Relaxed crystal structures

VPd5 (Cmmm), relaxed in r2SCAN:
{"group": "Cmmm", "cell": {"a": 11.663, "b": 3.878, "c": 3.89}, "sites": [["V", "2a", 0, 0, 0], ["Pd", "2c", 0.5, 0, 0.5], ["Pd", "4g", 0.3388, 0, 0], ["Pd", "4h", 0.1638, 0, 0.5]]}

VPd5 (C2/m), relaxed in r2SCAN:
{"group": "C2/m", "cell": {"a": 4.759, "b": 8.303, "c": 4.729, "beta": 109.25}, "sites": [["V", "2a", 0, 0, 0], ["Pd", "4g", 0, 0.334, 0], ["Pd", "2d", 0, 0.5, 0.5], ["Pd", "4h", 0, 0.1642, 0.5]]}

NiPd5 (C2/m), relaxed in r2SCAN:
{"group": "C2/m", "cell": {"a": 4.745, "b": 8.222, "c": 4.704, "beta": 109.31}, "sites": [["Ni", "2a", 0, 0, 0], ["Pd", "4g", 0, 0.3332, 0], ["Pd", "2d", 0, 0.5, 0.5], ["Pd", "4h", 0, 0.163, 0.5]]}

NiPd5 (P-3m1), relaxed in r2SCAN:
{"group": "P-3m1", "cell": {"a": 2.741, "c": 13.268}, "sites": [["Ni", "1a", 0, 0, 0], ["Pd", "2d", "1/3", "2/3", 0.1531], ["Pd", "2d", "1/3", "2/3", 0.6727], ["Pd", "1b", 0, 0, 0.5]]}

TcPd5 (C2/m), relaxed in r2SCAN:
{"group": "C2/m", "cell": {"a": 4.781, "b": 8.288, "c": 4.772, "beta": 109.3}, "sites": [["Tc", "2a", 0, 0, 0], ["Pd", "4g", 0, 0.3332, 0], ["Pd", "2d", 0, 0.5, 0.5], ["Pd", "4h", 0, 0.1633, 0.5]]}

VPd5 (P4/mmm), relaxed in r2SCAN:
{"group": "P4/mmm", "cell": {"a": 3.874, "c": 11.718}, "sites": [["V", "2g", 0, 0, 0.171], ["Pd", "2h", 0.5, 0.5, 0.1632], ["Pd", "2f", 0, 0.5, 0], ["Pd", "4i", 0, 0.5, 0.3264], ["Pd", "1b", 0, 0, 0.5], ["Pd", "1d", 0.5, 0.5, 0.5]]}

NiPd5 (P-6m2), relaxed in r2SCAN:
{"group": "P-6m2", "cell": {"a": 2.739, "c": 13.335}, "sites": [["Ni", "1a", 0, 0, 0], ["Pd", "2h", "1/3", "2/3", 0.1527], ["Pd", "2i", "2/3", "1/3", 0.3266], ["Pd", "1d", "1/3", "2/3", 0.5]]}

CoPd5 (P4/mmm), relaxed in r2SCAN:
{"group": "P4/mmm", "cell": {"a": 2.718, "c": 11.663}, "sites": [["Co", "1a", 0, 0, 0], ["Pd", "1d", 0.5, 0.5, 0.5], ["Pd", "2g", 0, 0, 0.3272], ["Pd", "2h", 0.5, 0.5, 0.1516]]}

VPd5 (I41/amd), relaxed in r2SCAN:
{"group": "I4_1/amd", "origin": 1, "cell": {"a": 3.885, "c": 23.323}, "sites": [["V", "4a", 0, 0, 0], ["Pd", "4b", 0, 0, 0.5], ["Pd", "8e", 0, 0, 0.1694], ["Pd", "8e", 0, 0, 0.3318]]}
